Relaxed structures: GaAs0.75Sb0.25/In0.125Al0.125Ga0.75As on GaAs(001)

Each layer is strained to the substrate's lattice, and an alloy is one quasirandom cell.

A superlattice of the two layers (Al3As42Ga41In4Sb6), relaxed in r2SCAN:
96
Lattice="7.9917 0 0 0 7.9917 0 0 0 34.8809" pbc="T T T"
Ga 0.094 3.945 0.656
Ga 3.9 3.974 0.712
Ga 3.989 0.024 0.847
Ga 0.012 0.053 0.758
As 1.969 0.047 2.212
As 6.028 0.04 2.23
As 1.973 3.947 2.184
Sb 6.017 3.986 2.199
Ga 1.924 5.989 3.531
Ga 1.99 2 3.671
Ga 6.11 6.092 3.687
Ga 6.002 1.934 3.781
As 0.045 1.989 5.146
As 3.951 1.983 5.141
As 0.076 6.009 5.118
Sb 3.961 6.003 5.111
Ga 0.086 4.002 6.544
Ga 3.89 0.08 6.641
Ga 3.907 3.91 6.623
Ga 0.105 7.99 6.562
As 1.977 0.016 8.104
Sb 6.011 0.011 8.112
As 1.977 3.984 8.095
Sb 6.012 3.985 8.11
Ga 1.98 1.99 9.534
Ga 1.994 6.005 9.514
Ga 6.011 2.001 9.734
Ga 5.994 5.991 9.715
As 0.059 1.984 11.043
As 3.94 1.994 11.026
As 0.054 6.008 11.038
As 3.938 6 11.022
Ga 0.104 3.986 12.414
Ga 3.884 4 12.427
Ga 0.028 0.011 12.482
Ga 3.969 7.989 12.457
As 2.01 0.003 13.902
As 5.984 0.023 13.869
As 1.984 3.987 13.938
Sb 5.998 3.988 13.916
Ga 2.013 1.974 15.346
Ga 1.949 6.009 15.314
Ga 5.964 1.895 15.441
Ga 6.062 6.113 15.37
As 0.029 1.882 16.75
As 0.025 6.115 16.792
As 3.951 1.968 16.859
Sb 3.988 6.005 16.907
Al 0.04 0.029 18.31
In 0.014 3.977 18.262
Ga 3.942 0.103 18.419
Ga 3.97 3.875 18.379
As 6.017 0.122 19.703
As 1.964 0.02 19.846
As 5.926 3.876 19.788
As 2.053 3.977 19.878
In 5.981 6.016 21.222
Ga 1.987 1.994 21.297
Ga 6.004 1.978 21.279
Ga 2.012 5.998 21.266
As 3.999 1.985 22.692
As 7.988 1.997 22.718
As 0.079 5.99 22.749
As 3.916 5.998 22.764
Ga 0.013 0.004 24.144
Ga 3.984 0.012 24.126
Ga 0.01 3.988 24.146
Ga 3.985 3.976 24.129
As 2.015 0.007 25.549
As 5.987 3.999 25.547
As 5.976 7.983 25.53
As 2.003 3.986 25.565
Ga 2.013 1.987 26.956
Ga 5.974 1.987 26.95
Ga 2.019 6.003 26.965
Al 5.977 6 26.962
As 0.008 1.913 28.313
As 7.99 6.08 28.334
As 3.982 2.002 28.395
As 4 5.983 28.417
Al 0.014 0.014 29.815
Ga 3.99 0.008 29.815
Ga 3.969 3.981 29.846
In 0.025 3.984 29.853
As 5.997 0.082 31.201
As 5.893 3.909 31.308
As 2.006 7.987 31.254
As 2.097 4.005 31.406
Ga 2.036 1.947 32.731
Ga 5.961 1.968 32.746
Ga 2.026 6.049 32.761
In 5.978 6.019 32.779
As 0.013 1.969 34.108
As 3.988 1.951 34.206
As 0.108 6.021 34.255
As 3.897 6.04 34.305
